Relaxed point defects in Ba2ErBiO6 (C2/m)

Each is one defect in a periodic cell, named by the atoms that it adds and removes. Nearby atoms may have rearranged, and its site needn't be the most stable one. Unless it was free, the lattice is the bulk crystal's, which may come from another functional.

Nb in place of one Bi atom (Ba12Bi5Er6NbO36), loosely relaxed in r2SCAN:
60
Lattice="10.4661 0 0.0008 5.2331 -9.0648 0.0004 -3.4364 0 -9.8983" pbc="T T T"
Er 12.259 -9.055 -9.888
Er 7.035 -6.042 -9.888
Er 1.792 -3.029 -9.889
O 3.713 -9.049 -8.838
O 8.969 -6.047 -8.751
O 3.713 -3.045 -8.839
Ba 8.78 -9.042 -8.643
Ba 3.5 -6.045 -8.643
Ba 8.779 -3.046 -8.644
O 6.294 -7.584 -8.521
O 11.454 -7.475 -8.512
O 0.982 -4.603 -8.512
O 6.301 -4.495 -8.521
O 1.047 -1.49 -8.518
O 6.271 -1.523 -8.517
Bi 5.273 -9.061 -7.422
Nb 10.506 -6.042 -7.422
Bi 5.272 -3.021 -7.422
O 4.242 -7.59 -6.322
O 9.564 -7.479 -6.333
O 9.557 -4.609 -6.332
O 4.251 -4.499 -6.324
O -0.957 -1.498 -6.329
O 4.267 -1.528 -6.326
Ba 12.233 -9.041 -6.201
Ba 7.046 -6.043 -6.201
Ba 1.768 -3.045 -6.201
O 1.576 -6.037 -6.093
O 6.833 -9.038 -6.005
O 6.833 -3.036 -6.006
Er 8.753 -9.055 -4.956
Er 3.511 -6.042 -4.956
Er 8.753 -3.029 -4.955
O 10.671 -9.057 -3.896
O 5.444 -6.047 -3.903
O 10.672 -3.034 -3.895
Ba 5.247 -9.058 -3.702
Ba 10.501 -6.041 -3.732
Ba 5.246 -3.026 -3.703
O 13.217 -7.573 -3.586
O 8.013 -7.52 -3.578
O 8.006 -4.56 -3.577
O 2.757 -4.505 -3.587
O 2.776 -1.535 -3.569
O 8.016 -1.48 -3.571
Bi 6.991 -6.042 -2.474
Bi 1.758 -3.018 -2.472
Bi 6.991 0 -2.474
O 11.225 -7.579 -1.358
O 5.978 -7.524 -1.368
O 5.97 -4.564 -1.367
O 11.231 -4.509 -1.359
O 0.733 -1.538 -1.377
O 5.974 -1.484 -1.378
Ba 8.735 -9.058 -1.242
Ba 3.481 -6.042 -1.211
Ba 8.736 -3.025 -1.243
O 13.777 -9.049 -1.051
O 3.311 -3.026 -1.05
O 8.538 -6.039 -1.044

Nb in place of one Bi atom (Ba12Bi5Er6NbO36, charge +2), loosely relaxed in r2SCAN:
60
Lattice="10.4661 0 0.0008 5.2331 -9.0648 0.0004 -3.4364 0 -9.8983" pbc="T T T"
Er 7.071 -6.041 -9.88
O 3.67 -3.006 -8.782
Ba 8.734 -2.995 -8.765
O -1.563 -0.023 -8.783
Ba 3.504 -0.024 -8.763
Ba 3.657 -6.042 -8.713
O 8.998 -6.043 -8.691
O 6.207 -7.567 -8.561
O 6.21 -4.516 -8.56
O 6.289 -1.568 -8.604
O 1.061 -1.449 -8.603
O 11.376 -7.585 -8.466
O 0.906 -4.497 -8.468
Nb 10.666 -6.042 -7.608
Bi 5.286 -2.984 -7.436
Bi 0.052 -0.036 -7.437
O -0.848 -1.658 -6.374
O 4.382 -1.364 -6.373
O 4.291 -7.635 -6.276
O 4.295 -4.451 -6.275
O 1.586 -6.038 -6.183
Ba 6.811 -6.044 -6.202
Ba 1.872 -2.927 -6.198
Ba 7.102 -0.087 -6.197
O 6.905 -9.024 -6.084
O 6.906 -3.057 -6.085
O 9.401 -6.819 -6.013
O 9.397 -5.306 -6.006
Er 3.47 -6.042 -4.986
Er 8.726 -9.042 -4.89
Er 8.724 -3.036 -4.887
O 10.663 -8.998 -3.909
O 10.665 -3.099 -3.914
O 5.363 -6.046 -3.818
Ba 5.258 -9.024 -3.701
Ba 5.257 -3.058 -3.702
O 2.772 -1.564 -3.686
O 8.012 -1.45 -3.685
O 13.19 -7.561 -3.617
Ba 10.524 -6.044 -3.584
O 2.732 -4.518 -3.617
O 7.915 -7.575 -3.534
O 7.911 -4.504 -3.534
Bi 12.233 -9.062 -2.508
Bi 6.985 -6.04 -2.453
Bi 1.766 -3.02 -2.51
Ba 3.491 -6.043 -1.358
O 0.798 -1.526 -1.404
O 6.04 -1.496 -1.403
O 11.295 -7.607 -1.299
O 5.997 -7.486 -1.283
O 5.99 -4.598 -1.284
O 11.3 -4.479 -1.3
Ba 8.738 -9.045 -1.223
Ba 8.738 -3.037 -1.222
O 8.615 -6.038 -1.112
O 3.361 -2.998 -1.141
O 8.595 -0.012 -1.14
Er 5.245 -3 -0.035
Er 0.012 -0.016 -0.035

Nb in place of one Bi atom (Ba12Bi5Er6NbO36, charge -2), loosely relaxed in r2SCAN:
60
Lattice="10.4661 0 0.0008 5.2331 -9.0648 0.0004 -3.4364 0 -9.8983" pbc="T T T"
Er 1.819 -9.052 -9.867
Er 7.014 -6.011 -9.88
Er 1.77 -3.062 -9.881
O 3.779 -9.037 -8.882
O 3.754 -3.025 -8.901
O 9.007 -6.029 -8.809
Ba 8.745 -9.039 -8.668
Ba 3.486 -6.033 -8.639
Ba 8.774 -3.053 -8.625
O 6.321 -7.556 -8.477
O 11.529 -7.477 -8.452
O 1.017 -4.633 -8.457
O 6.329 -4.466 -8.469
O 1.062 -1.517 -8.487
O 6.369 -1.521 -8.445
Bi 5.275 -9.063 -7.422
Nb 10.504 -6.067 -7.422
Bi 5.272 -2.994 -7.421
O 4.225 -7.562 -6.358
O 9.476 -7.479 -6.4
O 9.537 -4.635 -6.377
O 4.214 -4.473 -6.383
O -0.984 -1.522 -6.369
O 4.183 -1.525 -6.39
Ba 12.262 -9.042 -6.17
Ba 7.06 -6.036 -6.212
Ba 1.774 -3.049 -6.22
O 6.764 -9.049 -5.959
O 1.538 -6.045 -6.035
O 6.794 -3.04 -5.945
Er 8.726 -9.052 -4.98
Er 3.531 -6.014 -4.963
Er 8.776 -3.059 -4.963
O 10.634 -9.03 -4.122
O 5.52 -5.979 -3.978
O 10.755 -3.1 -3.976
Ba 5.189 -9.056 -3.681
Ba 10.519 -6.094 -3.689
Ba 5.252 -2.987 -3.666
O 8.033 -7.521 -3.551
O 13.396 -7.46 -3.584
O 8.066 -4.592 -3.553
O 2.823 -4.47 -3.57
O 8.233 -1.594 -3.575
O 2.807 -1.529 -3.536
Bi 6.991 -6.04 -2.471
Bi 1.759 -3.021 -2.473
Bi 6.991 -0.015 -2.476
O 5.946 -7.527 -1.405
O 5.915 -4.597 -1.387
O 11.159 -4.478 -1.387
O 5.746 -1.601 -1.381
O 0.713 -1.535 -1.401
Ba 8.789 -9.052 -1.264
O 11.061 -7.469 -1.344
Ba 3.464 -6.092 -1.252
Ba 8.73 -2.985 -1.285
O 8.465 -5.99 -0.969
O 3.228 -3.113 -0.97
O 13.813 -9.056 -0.825

Nb in place of one Bi atom (Ba12Bi5Er6NbO36, charge -1, atomic moments summing to 1 μB), loosely relaxed in r2SCAN:
60
Lattice="10.4661 0 0.0008 5.2331 -9.0648 0.0004 -3.4364 0 -9.8983" pbc="T T T"
Er 1.806 -9.053 -9.874
Er 7.026 -6.024 -9.883
Er 1.781 -3.048 -9.884
O 3.751 -9.037 -8.866
O 3.736 -3.037 -8.873
O 8.99 -6.032 -8.779
Ba 8.768 -9.041 -8.66
Ba 3.486 -6.042 -8.637
Ba 8.776 -3.044 -8.628
O 6.313 -7.569 -8.496
O 11.488 -7.474 -8.484
O 0.999 -4.619 -8.483
O 6.316 -4.483 -8.492
O 1.056 -1.505 -8.503
O 6.325 -1.524 -8.478
Bi 5.272 -9.064 -7.422
Nb 10.506 -6.055 -7.422
Bi 5.273 -3.007 -7.422
O 9.52 -7.479 -6.368
O 9.549 -4.624 -6.356
O 4.229 -4.485 -6.358
O 4.223 -1.527 -6.359
O 4.235 -7.574 -6.34
O -0.974 -1.511 -6.348
Ba 12.248 -9.04 -6.196
Ba 7.059 -6.04 -6.201
Ba 1.769 -3.048 -6.212
O 1.554 -6.042 -6.063
O 6.797 -9.045 -5.982
O 6.809 -3.045 -5.97
Er 8.739 -9.052 -4.968
Er 3.519 -6.024 -4.962
Er 8.765 -3.05 -4.962
O 10.652 -9.042 -4.019
O 5.481 -6.011 -3.943
O 10.714 -3.059 -3.937
Ba 5.221 -9.056 -3.689
Ba 10.509 -6.068 -3.71
Ba 5.247 -3.006 -3.679
O 8.025 -7.521 -3.563
O 13.306 -7.51 -3.594
O 8.039 -4.577 -3.56
O 2.786 -4.486 -3.579
O 2.795 -1.531 -3.552
O 8.121 -1.546 -3.583
Bi 6.991 -6.044 -2.474
Bi 1.759 -3.015 -2.474
Bi 6.99 -0.008 -2.471
O 5.958 -7.525 -1.388
O 5.942 -4.585 -1.377
O 11.194 -4.49 -1.374
O 5.86 -1.553 -1.374
O 0.724 -1.536 -1.387
Ba 8.767 -9.058 -1.259
O 11.144 -7.515 -1.344
Ba 8.731 -3.001 -1.265
Ba 3.469 -6.07 -1.235
O 8.5 -6.019 -1.001
O 3.267 -3.069 -1.007
O 13.799 -9.055 -0.929

Nb in place of one Bi atom (Ba12Bi5Er6NbO36, charge +1, atomic moments summing to 0.8 μB), loosely relaxed in r2SCAN:
60
Lattice="10.4661 0 0.0008 5.2331 -9.0648 0.0004 -3.4364 0 -9.8983" pbc="T T T"
Er 7.019 -6.041 -9.896
O 3.69 -9.048 -8.819
O 3.688 -3.062 -8.818
Ba 3.524 -6.045 -8.659
O 8.945 -6.049 -8.721
Ba 3.54 -0.019 -8.657
Ba 8.768 -3.004 -8.65
O 6.269 -7.583 -8.539
O 11.424 -7.467 -8.53
O 0.945 -4.608 -8.535
O 6.283 -4.494 -8.534
O 1.028 -1.491 -8.533
O 6.241 -1.521 -8.541
Nb 10.506 -6.043 -7.423
Bi 5.268 -3.017 -7.427
Bi 0.035 -0.001 -7.426
O 4.25 -7.591 -6.317
O 9.582 -7.474 -6.326
O 9.571 -4.614 -6.329
O 4.266 -4.498 -6.313
O -0.939 -1.498 -6.313
O 4.276 -1.527 -6.319
Ba 7.023 -6.04 -6.191
Ba 1.772 -3.003 -6.193
Ba 7.007 -0.017 -6.202
O 1.591 -6.032 -6.128
O 6.846 -9.023 -6.032
O 6.846 -3.034 -6.032
Er 8.747 -9.058 -4.952
Er 3.522 -6.04 -4.954
Er 8.748 -3.027 -4.952
O 10.654 -9.055 -3.88
O 5.426 -6.052 -3.885
O 10.654 -3.05 -3.879
Ba 5.246 -9.06 -3.707
Ba 10.485 -6.038 -3.714
Ba 5.243 -3.03 -3.707
O 13.18 -7.57 -3.617
O 7.997 -7.517 -3.59
O 7.98 -4.559 -3.593
O 2.73 -4.507 -3.608
O 2.753 -1.539 -3.59
O 8 -1.473 -3.586
Bi 12.222 -9.063 -2.477
Bi 6.988 -6.042 -2.477
Bi 1.754 -3.019 -2.477
O 5.997 -7.524 -1.358
O 5.98 -4.568 -1.361
O 0.741 -1.544 -1.372
O 5.991 -1.481 -1.369
O 11.247 -7.576 -1.341
O 11.264 -4.512 -1.335
Ba 8.729 -9.06 -1.243
Ba 3.492 -6.046 -1.237
Ba 8.73 -3.024 -1.243
O 13.789 -9.038 -1.075
O 8.554 -6.033 -1.071
O 3.322 -3.023 -1.074
Er 5.229 -9.059 -0.001
Er 5.228 -3.025 -0.003
